Relaxed structures from a DFT study of the Σ27 (115)[1-10] symmetric tilt grain boundary in bcc Mo

They can include metastable forms and reference structures, such as a clean host or a free molecule. Learned potentials proposed many of the starting structures, and made any amorphous part.

One form of the boundary (Mo84), relaxed in r2SCAN:
84
Lattice="4.4559 0 0 2.2279 11.5767 0 0 0 26.049" pbc="T T T"
Mo 4.456 9.471 0.081
Mo 2.228 4.739 0.468
Mo 4.456 0.031 0.756
Mo 4.456 6.905 1.02
Mo 2.228 2.168 1.403
Mo 2.228 9.047 1.605
Mo 4.456 4.309 1.98
Mo 4.456 11.197 2.256
Mo 2.228 6.461 2.545
Mo 4.456 1.772 2.891
Mo 4.456 8.652 3.071
Mo 2.228 3.863 3.524
Mo 2.228 10.784 3.804
Mo 4.456 5.998 4.049
Mo 2.228 1.363 4.439
Mo 2.228 8.22 4.547
Mo 4.456 3.453 5.083
Mo 4.456 10.316 5.263
Mo 2.228 5.441 5.602
Mo 4.456 0.95 5.851
Mo 4.456 7.776 5.906
Mo 2.228 0.407 7.24
Mo 4.456 5.189 7.208
Mo 2.228 7.319 7.227
Mo 2.228 9.904 7.455
Mo 2.228 3.023 7.705
Mo 4.456 0.86 8.647
Mo 4.456 7.71 8.588
Mo 2.228 5.462 8.931
Mo 4.456 10.253 9.213
Mo 4.456 3.376 9.365
Mo 2.228 8.151 9.974
Mo 2.228 1.275 10.097
Mo 4.456 5.938 10.455
Mo 2.228 10.706 10.723
Mo 2.228 3.803 10.961
Mo 4.456 8.574 11.438
Mo 4.456 1.696 11.617
Mo 2.228 6.386 11.968
Mo 4.456 11.128 12.241
Mo 4.456 4.231 12.51
Mo 2.228 8.984 12.906
Mo 2.228 2.106 13.106
Mo 4.456 6.838 13.492
Mo 2.228 11.546 13.78
Mo 2.228 4.672 14.045
Mo 4.456 9.409 14.428
Mo 4.456 2.53 14.629
Mo 2.228 7.268 15.004
Mo 2.228 0.38 15.28
Mo 4.456 5.116 15.57
Mo 2.228 9.805 15.915
Mo 2.228 2.925 16.095
Mo 4.456 7.713 16.548
Mo 4.456 0.793 16.828
Mo 2.228 5.579 17.073
Mo 4.456 10.213 17.464
Mo 4.456 3.356 17.572
Mo 2.228 8.124 18.108
Mo 2.228 1.261 18.287
Mo 4.456 6.136 18.626
Mo 2.228 3.801 18.931
Mo 2.228 10.626 18.875
Mo 2.228 6.388 20.232
Mo 4.456 4.258 20.252
Mo 4.456 11.169 20.265
Mo 4.456 1.673 20.479
Mo 4.456 8.554 20.73
Mo 2.228 3.867 21.613
Mo 2.228 10.717 21.672
Mo 4.456 6.115 21.955
Mo 2.228 1.324 22.237
Mo 2.228 8.201 22.389
Mo 4.456 3.426 22.999
Mo 4.456 10.301 23.122
Mo 2.228 5.639 23.48
Mo 4.456 0.871 23.748
Mo 4.456 7.774 23.985
Mo 2.228 3.003 24.462
Mo 2.228 9.881 24.641
Mo 4.456 5.191 24.993
Mo 2.228 0.449 25.265
Mo 2.228 7.346 25.534
Mo 4.456 2.593 25.931

One form of the boundary (Mo168), relaxed in r2SCAN:
168
Lattice="8.9117 0 0 2.2279 11.5767 0 0 0 26.0006" pbc="T T T"
Mo 4.459 7.689 0.331
Mo 8.909 7.701 0.376
Mo 2.23 2.997 0.582
Mo 6.683 2.982 0.643
Mo 2.227 9.834 0.914
Mo 6.686 9.833 0.917
Mo 4.456 5.153 1.193
Mo 8.914 5.153 1.2
Mo 2.228 0.425 1.448
Mo 6.684 0.392 1.549
Mo 2.222 7.271 1.88
Mo 6.691 7.266 1.887
Mo 4.468 2.553 2.133
Mo 8.901 2.553 2.132
Mo 4.458 9.377 2.394
Mo 8.91 9.451 2.529
Mo 2.229 4.742 2.688
Mo 6.685 4.715 2.696
Mo 4.446 0.001 2.977
Mo 2.238 11.575 2.979
Mo 4.462 6.83 3.44
Mo 8.908 6.851 3.449
Mo 2.228 2.142 3.546
Mo 6.685 1.895 3.792
Mo 6.665 8.949 3.938
Mo 2.249 8.955 3.935
Mo 4.473 4.311 4.088
Mo 8.897 4.317 4.086
Mo 4.458 11.158 4.285
Mo 2.228 6.502 5.136
Mo 6.689 6.481 5.192
Mo 4.322 1.806 5.453
Mo 9.048 1.804 5.451
Mo 2.225 3.848 5.465
Mo 6.688 3.805 5.464
Mo 4.46 8.649 5.476
Mo 8.912 8.686 5.462
Mo 7.621 11.134 5.467
Mo 10.201 11.135 5.469
Mo 4.455 11.185 6.632
Mo 4.47 4.374 6.82
Mo 8.897 4.378 6.82
Mo 2.252 8.948 6.958
Mo 6.661 8.957 6.959
Mo 6.682 1.913 7.126
Mo 2.228 2.168 7.375
Mo 4.463 6.875 7.508
Mo 8.907 6.898 7.48
Mo 0.014 0.032 7.938
Mo 4.441 0.032 7.94
Mo 2.227 4.794 8.199
Mo 6.684 4.763 8.194
Mo 8.911 9.481 8.368
Mo 4.456 9.406 8.52
Mo 4.47 2.601 8.767
Mo 8.897 2.6 8.767
Mo 2.22 7.306 9.03
Mo 6.692 7.304 9.022
Mo 6.683 0.429 9.36
Mo 2.228 0.463 9.464
Mo 4.456 5.197 9.717
Mo 8.912 5.198 9.707
Mo 2.224 9.867 9.982
Mo 6.688 9.868 9.982
Mo 2.228 3.039 10.331
Mo 6.683 3.022 10.268
Mo 8.908 7.739 10.544
Mo 4.459 7.727 10.592
Mo 4.459 0.877 10.908
Mo 8.908 0.878 10.906
Mo 2.224 5.598 11.194
Mo 6.687 5.588 11.181
Mo 4.455 10.315 11.516
Mo 8.912 10.308 11.465
Mo 4.454 3.454 11.819
Mo 8.912 3.452 11.816
Mo 2.227 8.157 12.08
Mo 6.685 8.157 12.078
Mo 2.228 1.308 12.444
Mo 6.683 1.301 12.396
Mo 4.452 6.021 12.725
Mo 8.915 6.011 12.712
Mo 2.231 10.735 12.996
Mo 6.68 10.736 12.995
Mo 6.681 3.888 13.331
Mo 2.23 3.875 13.376
Mo 4.456 8.595 13.643
Mo 8.91 8.579 13.582
Mo 4.454 1.743 13.918
Mo 8.913 1.743 13.915
Mo 2.226 6.424 14.2
Mo 6.684 6.424 14.193
Mo 8.912 11.152 14.448
Mo 4.455 11.184 14.55
Mo 4.448 4.311 14.887
Mo 8.917 4.306 14.88
Mo 2.239 9.024 15.132
Mo 6.671 9.024 15.133
Mo 6.681 2.199 15.394
Mo 2.23 2.126 15.529
Mo 8.911 6.834 15.688
Mo 4.455 6.862 15.696
Mo 4.465 -0.001 15.977
Mo 8.902 0.002 15.979
Mo 2.231 4.725 16.45
Mo 6.678 4.746 16.44
Mo 8.912 9.435 16.547
Mo 4.455 9.682 16.793
Mo 4.475 2.628 16.938
Mo 8.89 2.622 16.935
Mo 2.243 7.26 17.087
Mo 6.667 7.266 17.088
Mo 6.682 0.418 17.285
Mo 8.911 5.074 18.136
Mo 4.45 5.095 18.192
Mo 0.938 0.441 18.47
Mo 3.519 0.442 18.467
Mo 2.228 2.891 18.462
Mo 6.68 2.927 18.476
Mo 8.914 7.728 18.465
Mo 4.452 7.771 18.464
Mo 2.092 9.773 18.451
Mo 6.817 9.771 18.453
Mo 6.684 0.392 19.633
Mo 2.243 7.198 19.821
Mo 6.67 7.203 19.821
Mo 4.478 2.62 19.96
Mo 8.887 2.628 19.958
Mo 4.457 9.663 20.127
Mo 8.912 9.408 20.375
Mo 2.233 4.678 20.48
Mo 6.677 4.702 20.508
Mo 6.699 11.545 20.94
Mo 11.126 11.545 20.938
Mo 4.455 6.813 21.194
Mo 8.913 6.783 21.2
Mo 2.228 2.095 21.369
Mo 6.684 2.171 21.52
Mo 2.243 8.976 21.768
Mo 6.67 8.976 21.767
Mo 4.447 4.273 22.022
Mo 8.92 4.27 22.03
Mo 4.456 11.147 22.36
Mo 8.912 11.114 22.464
Mo 2.228 6.379 22.707
Mo 6.683 6.38 22.717
Mo 4.452 1.709 22.982
Mo 8.916 1.709 22.983
Mo 8.911 8.538 23.332
Mo 4.457 8.555 23.269
Mo 2.231 3.838 23.544
Mo 6.681 3.85 23.592
Mo 2.232 10.699 23.906
Mo 6.68 10.699 23.909
Mo 4.453 5.989 24.181
Mo 8.915 5.978 24.194
Mo 2.228 1.269 24.466
Mo 6.684 1.261 24.517
Mo 2.228 8.125 24.817
Mo 6.685 8.123 24.819
Mo 4.455 3.42 25.079
Mo 8.913 3.42 25.08
Mo 4.457 10.275 25.396
Mo 8.912 10.268 25.444
Mo 2.224 5.566 25.712
Mo 6.688 5.556 25.725
Mo 4.46 0.841 25.996
Mo 8.909 0.842 25.997

One form of the boundary (Mo170), relaxed in r2SCAN:
170
Lattice="8.9117 0 0 -2.2279 11.5767 0 0 0 26.3911" pbc="T T T"
Mo 1.11 7.108 0.124
Mo 5.573 7.109 0.126
Mo 3.342 2.357 0.458
Mo 7.797 2.359 0.465
Mo -1.114 9.254 0.744
Mo 3.341 9.252 0.757
Mo 1.111 4.514 1.065
Mo 5.572 4.516 1.065
Mo 1.112 11.384 1.359
Mo 5.571 11.382 1.359
Mo -1.113 6.673 1.649
Mo 3.34 6.673 1.643
Mo 1.11 1.939 1.973
Mo 5.573 1.939 1.975
Mo 1.113 8.835 2.256
Mo 5.569 8.831 2.253
Mo 3.341 4.083 2.577
Mo 7.797 4.083 2.564
Mo -1.122 10.981 2.855
Mo 3.348 10.982 2.855
Mo 1.103 6.27 3.116
Mo 5.579 6.269 3.117
Mo 3.34 1.48 3.502
Mo 7.798 1.508 3.547
Mo -1.115 8.408 3.797
Mo 3.342 8.408 3.799
Mo 1.104 3.615 4.066
Mo 5.578 3.617 4.065
Mo 1.114 10.566 4.402
Mo 5.57 10.565 4.394
Mo -1.115 5.815 4.64
Mo 3.341 5.844 4.575
Mo 1.089 1.091 5.057
Mo 5.596 1.09 5.06
Mo 1.105 7.926 5.273
Mo 5.577 7.926 5.276
Mo 3.342 3.039 5.577
Mo 7.797 3.185 5.661
Mo -1.118 10.139 5.797
Mo 3.345 10.166 5.794
Mo 1.02 5.386 5.946
Mo 5.662 5.389 5.948
Mo 3.341 4.949 7.15
Mo 1.086 2.861 7.163
Mo 5.597 2.859 7.164
Mo -1.114 7.458 7.231
Mo 1.092 9.634 7.179
Mo 5.589 9.64 7.178
Mo 3.342 7.578 7.395
Mo 7.803 0.685 7.626
Mo 3.336 0.677 7.65
Mo 1.066 5.335 8.441
Mo 5.618 5.335 8.441
Mo -1.115 10.062 8.58
Mo 3.342 10.078 8.562
Mo 7.798 3.191 8.721
Mo 3.342 3.109 8.844
Mo 1.115 7.886 9.082
Mo 5.569 7.886 9.079
Mo 1.107 1.039 9.265
Mo 5.578 1.036 9.262
Mo 7.798 5.778 9.744
Mo 3.342 5.808 9.841
Mo 1.112 10.511 10.009
Mo 5.572 10.511 10.008
Mo 1.107 3.584 10.32
Mo 5.577 3.583 10.322
Mo -1.115 8.354 10.603
Mo 3.343 8.355 10.607
Mo 7.799 1.477 10.83
Mo 3.341 1.453 10.879
Mo 1.107 6.223 11.277
Mo 5.577 6.223 11.277
Mo -1.121 10.929 11.524
Mo 3.349 10.931 11.523
Mo 3.342 4.04 11.839
Mo 7.798 4.043 11.833
Mo 1.111 8.784 12.116
Mo 5.574 8.781 12.116
Mo 1.11 1.89 12.386
Mo 5.575 1.89 12.385
Mo -1.113 6.629 12.751
Mo 3.341 6.635 12.772
Mo 1.113 11.348 13.02
Mo 5.572 11.345 13.019
Mo 1.111 4.468 13.321
Mo 5.573 4.469 13.32
Mo -1.113 9.217 13.661
Mo 3.342 9.219 13.654
Mo 7.797 2.323 13.94
Mo 3.343 2.324 13.952
Mo 1.112 7.061 14.261
Mo 5.572 7.063 14.261
Mo 1.113 0.194 14.554
Mo 5.571 0.192 14.554
Mo 3.343 4.903 14.839
Mo 7.797 4.904 14.844
Mo 1.111 9.637 15.171
Mo 5.574 9.638 15.168
Mo 1.115 2.745 15.449
Mo 5.57 2.742 15.452
Mo -1.114 7.494 15.759
Mo 3.343 7.494 15.773
Mo 3.335 0.595 16.05
Mo 7.806 0.595 16.051
Mo 1.105 5.308 16.313
Mo 5.581 5.307 16.312
Mo -1.114 10.069 16.743
Mo 3.344 10.096 16.697
Mo 3.342 3.169 16.995
Mo 7.799 3.168 16.992
Mo 1.105 7.96 17.261
Mo 5.58 7.962 17.262
Mo 1.114 1.011 17.59
Mo 5.57 1.011 17.597
Mo 3.343 5.732 17.77
Mo 7.799 5.761 17.836
Mo 1.088 10.487 18.255
Mo 5.595 10.486 18.253
Mo 1.107 3.651 18.471
Mo 5.578 3.65 18.469
Mo 3.342 8.538 18.773
Mo -1.113 8.392 18.857
Mo 3.339 1.411 18.989
Mo 7.802 1.437 18.993
Mo 1.022 6.188 19.143
Mo 5.664 6.191 19.141
Mo 3.342 6.627 20.345
Mo 1.095 1.936 20.373
Mo 5.592 1.943 20.375
Mo 7.797 4.119 20.426
Mo 1.087 8.718 20.36
Mo 5.598 8.716 20.359
Mo 3.341 3.999 20.59
Mo -1.119 10.892 20.822
Mo 3.348 10.899 20.846
Mo 1.065 6.242 21.637
Mo 5.618 6.241 21.636
Mo 3.342 1.499 21.757
Mo 7.799 1.515 21.775
Mo -1.114 8.385 21.917
Mo 3.341 8.467 22.039
Mo 1.115 3.691 22.274
Mo 5.569 3.691 22.278
Mo 1.106 10.541 22.457
Mo 5.577 10.537 22.461
Mo -1.114 5.799 22.94
Mo 3.342 5.768 23.037
Mo 1.112 1.065 23.204
Mo 5.571 1.066 23.204
Mo 1.106 7.994 23.517
Mo 5.577 7.993 23.516
Mo 3.341 3.221 23.803
Mo 7.799 3.223 23.799
Mo -1.115 10.1 24.026
Mo 3.343 10.123 24.074
Mo 1.107 5.354 24.472
Mo 5.577 5.354 24.472
Mo 3.334 0.646 24.719
Mo 7.805 0.647 24.72
Mo -1.114 7.534 25.029
Mo 3.342 7.537 25.035
Mo 1.11 2.796 25.312
Mo 5.573 2.792 25.312
Mo 1.109 9.686 25.58
Mo 5.574 9.687 25.582
Mo 7.796 4.947 25.946
Mo 3.343 4.942 25.968
Mo 1.112 0.231 26.214
Mo 5.571 0.229 26.216

One form of the boundary (Mo84), relaxed in r2SCAN:
84
Lattice="4.4559 0 0 2.2279 11.5767 0 0 0 25.8905" pbc="T T T"
Mo 6.375 10.784 0.13
Mo 4.177 6.055 0.444
Mo 1.918 1.33 0.737
Mo 1.945 8.207 1.059
Mo 4.167 3.479 1.341
Mo 4.154 10.351 1.665
Mo 1.948 5.628 1.948
Mo 4.146 0.898 2.274
Mo 4.174 7.784 2.556
Mo 1.939 3.054 2.849
Mo 1.915 9.92 3.182
Mo 4.189 5.224 3.418
Mo 1.892 0.469 3.796
Mo 1.967 7.344 4.079
Mo 4.177 2.631 4.369
Mo 4.157 9.478 4.716
Mo 1.996 4.827 4.93
Mo 4.014 0.05 5.332
Mo 4.255 6.925 5.576
Mo 1.95 2.158 5.835
Mo 2.045 8.993 6.214
Mo 4.287 4.443 6.315
Mo 3.633 11.263 6.851
Mo 4.352 1.877 7.62
Mo 4.513 8.53 7.633
Mo 2.172 3.89 7.652
Mo 2.336 6.489 8.012
Mo 5.264 11.019 8.554
Mo 4.557 4.308 9.031
Mo 2.531 8.939 9.152
Mo 2.432 2.058 9.425
Mo 4.707 6.82 9.717
Mo 2.685 11.556 10.017
Mo 2.44 4.705 10.431
Mo 4.794 9.378 10.656
Mo 4.708 2.516 10.962
Mo 2.512 7.24 11.249
Mo 2.557 0.37 11.545
Mo 4.721 5.108 11.922
Mo 2.551 9.818 12.179
Mo 2.509 2.932 12.474
Mo 4.749 7.668 12.763
Mo 0.309 0.793 13.075
Mo 2.507 5.521 13.389
Mo 4.766 10.247 13.682
Mo 4.739 3.37 14.004
Mo 2.517 8.097 14.286
Mo 2.53 1.226 14.61
Mo 4.736 5.949 14.893
Mo 2.538 10.679 15.22
Mo 2.51 3.792 15.501
Mo 4.745 8.523 15.794
Mo 4.768 1.657 16.127
Mo 2.495 6.352 16.363
Mo 4.792 11.108 16.741
Mo 4.717 4.233 17.024
Mo 2.507 8.946 17.314
Mo 2.526 2.098 17.661
Mo 4.688 6.749 17.875
Mo 2.67 11.527 18.278
Mo 2.429 4.651 18.521
Mo 4.734 9.419 18.781
Mo 4.639 2.584 19.159
Mo 2.397 7.133 19.261
Mo 3.051 0.314 19.796
Mo 2.171 3.047 20.579
Mo 4.511 7.687 20.597
Mo 2.331 9.699 20.565
Mo 4.347 5.087 20.957
Mo 1.419 0.558 21.499
Mo 2.127 7.269 21.976
Mo 4.153 2.638 22.097
Mo 4.252 9.518 22.37
Mo 1.977 4.757 22.662
Mo 3.999 0.02 22.962
Mo 4.244 6.872 23.376
Mo 1.89 2.199 23.602
Mo 1.976 9.061 23.907
Mo 4.172 4.336 24.194
Mo 4.127 11.206 24.49
Mo 1.963 6.469 24.867
Mo 4.133 1.758 25.124
Mo 4.175 8.645 25.419
Mo 1.935 3.909 25.708

One form of the boundary (Mo84), relaxed in r2SCAN:
84
Lattice="4.4559 0 0 2.2279 11.5767 0 0 0 25.8902" pbc="T T T"
Mo 1.949 6.055 0.17
Mo 4.146 1.33 0.463
Mo 4.173 8.207 0.785
Mo 1.939 3.479 1.067
Mo 6.382 10.35 1.391
Mo 4.175 5.628 1.674
Mo 1.918 0.898 2.001
Mo 1.946 7.784 2.282
Mo 4.167 3.054 2.575
Mo 4.143 9.92 2.908
Mo 1.961 5.224 3.144
Mo 4.12 0.469 3.522
Mo 4.195 7.344 3.805
Mo 1.949 2.63 4.095
Mo 1.929 9.478 4.442
Mo 4.224 4.827 4.656
Mo 1.786 0.049 5.058
Mo 2.027 6.925 5.302
Mo 4.178 2.157 5.562
Mo 4.273 8.993 5.94
Mo 2.059 4.443 6.041
Mo 5.861 11.263 6.577
Mo 2.125 1.877 7.346
Mo 4.4 3.89 7.378
Mo 2.285 8.53 7.359
Mo 4.564 6.49 7.737
Mo 3.036 11.02 8.28
Mo 2.329 4.308 8.757
Mo 4.759 8.939 8.878
Mo 4.66 2.059 9.151
Mo 2.479 6.82 9.443
Mo 4.913 11.557 9.743
Mo 4.668 4.705 10.157
Mo 2.566 9.378 10.382
Mo 2.48 2.516 10.688
Mo 4.74 7.241 10.975
Mo 0.329 0.371 11.271
Mo 2.493 5.109 11.648
Mo 4.779 9.819 11.904
Mo 4.737 2.932 12.2
Mo 2.521 7.668 12.489
Mo 2.537 0.793 12.801
Mo 4.735 5.522 13.115
Mo 2.538 10.247 13.408
Mo 2.511 3.37 13.73
Mo 4.745 8.098 14.012
Mo 0.302 1.226 14.336
Mo 2.508 5.949 14.619
Mo 4.766 10.679 14.946
Mo 4.738 3.793 15.227
Mo 2.517 8.523 15.52
Mo 2.541 1.657 15.853
Mo 4.723 6.353 16.089
Mo 2.564 11.108 16.467
Mo 2.489 4.233 16.75
Mo 4.734 8.946 17.04
Mo 4.754 2.099 17.387
Mo 2.46 6.749 17.601
Mo 4.898 11.527 18.004
Mo 4.657 4.652 18.247
Mo 2.506 9.419 18.507
Mo 2.411 2.584 18.885
Mo 4.625 7.133 18.986
Mo 0.823 0.314 19.522
Mo 4.399 3.047 20.305
Mo 2.283 7.686 20.323
Mo 4.559 9.699 20.291
Mo 2.119 5.087 20.682
Mo 3.648 0.557 21.225
Mo 4.355 7.269 21.702
Mo 1.924 2.638 21.823
Mo 2.024 9.518 22.096
Mo 4.205 4.757 22.388
Mo 1.771 0.02 22.688
Mo 2.016 6.871 23.102
Mo 4.117 2.198 23.327
Mo 4.203 9.06 23.633
Mo 1.944 4.336 23.92
Mo 6.355 11.206 24.216
Mo 4.191 6.468 24.593
Mo 1.905 1.758 24.85
Mo 1.947 8.644 25.145
Mo 4.163 3.908 25.434
Mo 4.147 10.783 25.746

One form of the boundary (Mo84), relaxed in r2SCAN:
84
Lattice="4.4559 0 0 2.2279 11.5767 0 0 0 25.6922" pbc="T T T"
Mo 1.747 1.999 0.106
Mo 1.747 8.816 0.498
Mo 3.966 4.138 0.74
Mo 3.993 10.962 1.051
Mo 1.74 6.274 1.411
Mo 3.987 1.562 1.59
Mo 3.964 8.403 2.051
Mo 1.701 3.713 2.244
Mo 6.256 10.529 2.523
Mo 4.002 5.881 2.933
Mo 1.835 1.118 3.061
Mo 1.608 8.081 3.583
Mo 3.766 3.338 3.726
Mo 4.151 10.159 4.173
Mo 1.985 5.466 4.432
Mo 4.256 0.613 4.479
Mo 1.174 2.847 5.176
Mo 3.45 7.644 5.153
Mo 2.355 0.517 5.982
Mo 4.632 5.289 6.027
Mo 2.484 10.097 6.197
Mo 2.95 3.247 6.718
Mo 5.19 7.988 6.821
Mo 0.352 1.056 7.376
Mo 2.652 5.81 7.513
Mo 4.879 10.435 7.904
Mo 4.986 3.613 8.197
Mo 2.747 8.316 8.358
Mo 2.68 1.462 8.843
Mo 4.947 6.183 9.013
Mo 2.687 10.865 9.375
Mo 2.72 4.045 9.696
Mo 4.942 8.718 9.924
Mo 0.479 1.902 10.327
Mo 2.716 6.598 10.548
Mo 4.926 11.312 10.89
Mo 4.94 4.469 11.207
Mo 2.713 9.147 11.438
Mo 2.707 2.332 11.83
Mo 4.943 7.016 12.068
Mo 0.468 0.167 12.382
Mo 2.713 4.888 12.734
Mo 4.937 9.578 12.952
Mo 4.937 2.76 13.344
Mo 2.718 7.438 13.587
Mo 2.691 0.615 13.897
Mo 4.944 5.303 14.258
Mo 2.697 10.015 14.436
Mo 2.72 3.174 14.897
Mo 4.983 7.864 15.09
Mo 0.428 1.048 15.369
Mo 2.681 5.696 15.78
Mo 4.849 10.458 15.907
Mo 5.076 3.496 16.429
Mo 2.918 8.239 16.572
Mo 2.533 1.417 17.019
Mo 4.699 6.111 17.278
Mo 2.428 10.964 17.325
Mo 3.234 3.933 17.999
Mo 5.51 8.73 18.022
Mo 4.329 11.06 18.828
Mo 2.052 6.288 18.873
Mo 4.199 1.48 19.043
Mo 3.734 8.33 19.564
Mo 1.494 3.589 19.667
Mo 6.332 10.52 20.222
Mo 4.032 5.767 20.359
Mo 1.804 1.142 20.75
Mo 1.697 7.964 21.043
Mo 3.936 3.26 21.204
Mo 4.004 10.114 21.689
Mo 1.737 5.394 21.859
Mo 3.997 0.711 22.221
Mo 3.964 7.532 22.542
Mo 1.742 2.858 22.77
Mo 6.205 9.675 23.173
Mo 3.967 4.978 23.394
Mo 1.758 0.265 23.736
Mo 1.744 7.108 24.053
Mo 3.97 2.43 24.284
Mo 3.977 9.245 24.676
Mo 1.74 4.561 24.914
Mo 6.216 11.41 25.229
Mo 3.97 6.689 25.581

One form of the boundary (Mo84), relaxed in r2SCAN:
84
Lattice="4.4559 0 0 2.2279 11.5767 0 0 0 26.1314" pbc="T T T"
Mo 4.451 5.651 0.217
Mo 2.222 0.927 0.517
Mo 2.223 7.791 0.836
Mo 4.451 3.093 1.1
Mo 4.45 9.933 1.43
Mo 2.223 5.251 1.703
Mo 4.451 0.513 1.982
Mo 4.451 7.359 2.405
Mo 2.223 2.659 2.631
Mo 2.222 9.464 2.949
Mo 4.452 4.832 3.228
Mo 2.221 0.069 3.53
Mo 2.224 6.934 3.9
Mo 4.452 2.195 4.096
Mo 4.451 9.049 4.501
Mo 2.225 4.401 4.616
Mo 2.216 11.289 4.819
Mo 4.455 3.851 5.973
Mo 2.228 8.639 5.958
Mo 2.229 1.708 6.05
Mo 4.458 6.483 6.369
Mo 2.241 11.009 7.179
Mo 2.23 4.229 7.35
Mo 4.462 8.923 7.5
Mo 4.46 2.023 7.786
Mo 2.233 6.785 8.012
Mo 4.464 11.499 8.459
Mo 4.46 4.671 8.77
Mo 2.234 9.319 9.063
Mo 2.233 2.496 9.331
Mo 4.461 7.209 9.586
Mo 4.461 0.378 10
Mo 2.233 5.087 10.271
Mo 4.462 9.787 10.568
Mo 4.461 2.929 10.847
Mo 2.234 7.631 11.123
Mo 2.234 0.782 11.467
Mo 4.461 5.505 11.754
Mo 2.234 10.209 12.052
Mo 2.233 3.372 12.393
Mo 4.461 8.058 12.665
Mo 4.462 1.222 12.995
Mo 2.233 5.925 13.283
Mo 4.461 10.649 13.583
Mo 4.461 3.786 13.902
Mo 2.233 8.484 14.166
Mo 2.234 1.643 14.496
Mo 4.461 6.325 14.769
Mo 2.233 11.063 15.047
Mo 2.233 4.218 15.471
Mo 4.46 8.917 15.697
Mo 4.462 2.112 16.014
Mo 2.232 6.744 16.294
Mo 4.463 11.508 16.595
Mo 4.46 4.643 16.966
Mo 2.232 9.381 17.161
Mo 2.233 2.527 17.566
Mo 4.459 7.176 17.682
Mo 4.467 0.287 17.885
Mo 4.456 2.938 19.023
Mo 2.228 7.725 19.039
Mo 4.455 9.868 19.116
Mo 2.226 5.093 19.434
Mo 4.443 0.568 20.244
Mo 4.454 7.348 20.416
Mo 2.222 2.653 20.566
Mo 2.224 9.554 20.852
Mo 4.451 4.792 21.078
Mo 2.22 0.078 21.524
Mo 2.224 6.906 21.835
Mo 4.45 2.258 22.129
Mo 4.451 9.081 22.396
Mo 2.222 4.368 22.652
Mo 2.222 11.199 23.066
Mo 4.451 6.489 23.337
Mo 2.222 1.79 23.633
Mo 2.223 8.648 23.913
Mo 4.45 3.945 24.189
Mo 4.45 10.795 24.533
Mo 2.223 6.072 24.819
Mo 4.45 1.368 25.118
Mo 4.451 8.205 25.459
Mo 2.223 3.519 25.731
Mo 2.222 10.355 26.06

The cleaved cell (Mo84), relaxed in r2SCAN:
84
Lattice="4.4559 0 0 2.2279 11.5767 0 0 0 39.049" pbc="T T F"
Mo 2.23 7.34 7.01
Mo 2.23 0.425 7.305
Mo 4.458 5.081 7.602
Mo 2.23 9.699 7.821
Mo 2.23 2.857 8.107
Mo 4.458 7.651 8.299
Mo 4.458 0.791 8.591
Mo 2.23 5.545 8.864
Mo 4.458 10.26 9.17
Mo 4.458 3.376 9.471
Mo 2.23 8.124 9.876
Mo 2.23 1.267 10.154
Mo 4.458 5.986 10.465
Mo 2.23 10.697 10.761
Mo 2.23 3.824 11.054
Mo 4.458 8.535 11.356
Mo 4.458 1.669 11.629
Mo 2.23 6.384 11.946
Mo 4.458 11.094 12.247
Mo 4.458 4.238 12.542
Mo 2.23 8.957 12.887
Mo 2.23 2.093 13.143
Mo 4.458 6.836 13.496
Mo 2.23 11.532 13.799
Mo 2.23 4.683 14.066
Mo 4.458 9.386 14.388
Mo 4.458 2.515 14.637
Mo 2.23 7.263 14.994
Mo 2.23 0.364 15.282
Mo 4.458 5.108 15.579
Mo 2.23 9.794 15.914
Mo 2.23 2.91 16.115
Mo 4.458 7.711 16.542
Mo 4.458 0.78 16.836
Mo 2.23 5.577 17.089
Mo 4.458 10.211 17.451
Mo 4.458 3.351 17.581
Mo 2.23 8.118 18.104
Mo 2.23 1.246 18.288
Mo 4.458 6.142 18.632
Mo 2.23 3.788 18.943
Mo 2.23 10.613 18.883
Mo 2.23 6.395 20.239
Mo 4.458 4.266 20.254
Mo 4.458 11.175 20.268
Mo 4.458 1.676 20.498
Mo 4.458 8.566 20.752
Mo 2.23 3.885 21.621
Mo 2.23 10.735 21.688
Mo 4.458 6.133 21.956
Mo 2.23 1.34 22.25
Mo 2.23 8.221 22.401
Mo 4.458 3.443 23.003
Mo 4.458 10.319 23.134
Mo 2.23 5.652 23.494
Mo 4.458 0.889 23.757
Mo 4.458 7.791 24.006
Mo 2.23 3.017 24.468
Mo 2.23 9.892 24.672
Mo 4.458 5.217 25
Mo 2.23 0.467 25.273
Mo 2.23 7.367 25.535
Mo 4.458 2.615 25.928
Mo 4.458 9.48 26.15
Mo 2.23 4.771 26.523
Mo 4.458 0.043 26.796
Mo 4.458 6.923 27.095
Mo 2.23 2.199 27.448
Mo 2.23 9.064 27.694
Mo 4.458 4.36 28.009
Mo 4.458 11.223 28.3
Mo 2.23 6.525 28.584
Mo 4.458 1.794 28.909
Mo 4.458 8.658 29.171
Mo 2.23 3.907 29.592
Mo 2.23 10.792 29.88
Mo 4.458 6.077 30.186
Mo 2.23 1.321 30.474
Mo 2.23 8.182 30.75
Mo 4.458 3.38 30.95
Mo 4.458 10.231 31.232
Mo 2.23 5.632 31.451
Mo 4.458 0.953 31.756
Mo 4.458 7.872 32.039
